Relaxed crystal structures

BaW2O6 (Cmcm), relaxed in r2SCAN:
{"group": "Cmcm", "cell": {"a": 5.859, "b": 11.19, "c": 7.716}, "sites": [["Ba", "4c", 0, 0.083, 0.25], ["W", "8f", 0, 0.3602, 0.002], ["O", "4c", 0, 0.3574, 0.25], ["O", "4c", 0, 0.6372, 0.25], ["O", "8d", 0.25, 0.25, 0], ["O", "8e", 0.2834, 0, 0]]}

Na3WO3F3 (R3), relaxed in HSE06:
{"group": "R3", "cell": {"a": 5.624, "c": 14.775}, "sites": [["Na", "3a", 0, 0, 0], ["Na", "3a", 0, 0, 0.2127], ["Na", "3a", 0, 0, 0.4961], ["W", "3a", 0, 0, 0.7229], ["O", "9b", 0.0315, 0.4076, 0.4409], ["F", "9b", 0.084, 0.6921, 0.2891]]}

Sr2W2N5 (C2/m), relaxed in HSE06:
{"group": "C2/m", "cell": {"a": 11.834, "b": 3.856, "c": 6.22, "beta": 100.28}, "sites": [["Sr", "4i", 0.4117, 0, 0.6806], ["W", "4i", 0.147, 0, 0.8933], ["N", "2a", 0, 0, 0], ["N", "4i", 0.1221, 0, 0.6043], ["N", "4i", 0.3214, 0, 0.0125]]}

Sr2W2N5 (Ima2), relaxed in HSE06:
{"group": "Ima2", "cell": {"a": 14.892, "b": 6.001, "c": 5.844}, "sites": [["Sr", "8c", 0.117, 0.0069, 0.502], ["W", "4a", 0, 0, 0.0277], ["W", "4b", 0.25, 0.9475, 0.9869], ["N", "8c", 0.9868, 0.2375, 0.2223], ["N", "8c", 0.1367, 0.0762, -0.0233], ["N", "4b", 0.25, 0.7487, 0.7362]]}

Sr2W2N5 (Ima2), relaxed in r2SCAN:
{"group": "Ima2", "cell": {"a": 14.957, "b": 6.01, "c": 5.844}, "sites": [["Sr", "8c", 0.1165, 0.0065, 0.502], ["W", "4a", 0, 0, 0.0264], ["W", "4b", 0.25, 0.9475, 0.9892], ["N", "8c", 0.9868, 0.2388, 0.2236], ["N", "8c", 0.1368, 0.0766, -0.0208], ["N", "4b", 0.25, 0.7487, 0.7387]]}
